Tetragonal Ru8Ag from first principles

Ru8Ag was derived from Ni8Ag (I4/mmm; itself a constructed crystal) by replacing Ni by Ru.

How was it computed?
We optimised the atoms and lattice with plane-wave PBEsol in VASP, keeping the symmetry. For comparison we relaxed it with the machine-learned potential MACE-MPA-0.

Computing times, on virtual CPUs of a shared Intel Xeon server
Method | k-points | One run
PBEsol (VASP) | 9×9×9 | not given
r2SCAN (VASP) | 9×9×9 | not given
MACE-MPA-0 | n/a | under 1 s on 1 CPU
PBEsol+DMFT (w2dynamics) | 10×10×10 | 20 min on 8 CPUs
One run is the wall time to compute the 9-atom cell from scratch, at fixed geometry with those k-points, plus any analysis of its bands, orbitals and charges, which differs between methods. DMFT's k-points and times are for primitive cells, which can have fewer atoms, and one run covers its bands and all the iterations of its loop.

The density of states is a broadened average over interpolated bands, and can be 20% or more from the value at the Fermi level itself.

Where are the atoms?
The crystal is tetragonal (I4/mmm). Its primitive cell in POSCAR format:
Ru8Ag
1.0
-4.0364 4.0364 1.8926
4.0364 -4.0364 1.8926
4.0364 4.0364 -1.8926
Ru Ag
8 1
Direct
0.3259 0.3259 0.6518
0.6741 0.6741 0.3482
0.3259 0.6741 0
0.6741 0.3259 0
0 0.3409 0.3409
0 0.6591 0.6591
0.3409 0 0.3409
0.6591 0 0.6591
0 0 0

What does the calculation predict?
Formation energy (eV/atom): PBEsol gives 0.226, MACE-MPA-0 gives 0.256
Volume per atom (Å³): PBEsol gives 13.70, MACE-MPA-0 gives 14.31
Bulk modulus (GPa): MACE-MPA-0 gives 236
Density of states at E_F (states/eV per atom): PBEsol gives 0.90

It has no band gap in PBEsol, and the states at the Fermi level are mainly Ru d. Dynamical mean-field theory (PBEsol+DMFT in w2dynamics; U = 4.7 eV and J = 0.62 eV on Ru d) describes the paramagnet at 600 K. Such results depend on U and J. The paramagnet is a Fermi liquid. It has a mass enhancement of 1.2 and no large unscreened d moment.

What is known of its stability?
At 0 K, MACE-MPA-0 finds no imaginary vibration in a supercell of 72 atoms. In PBEsol it is unstable against its elements.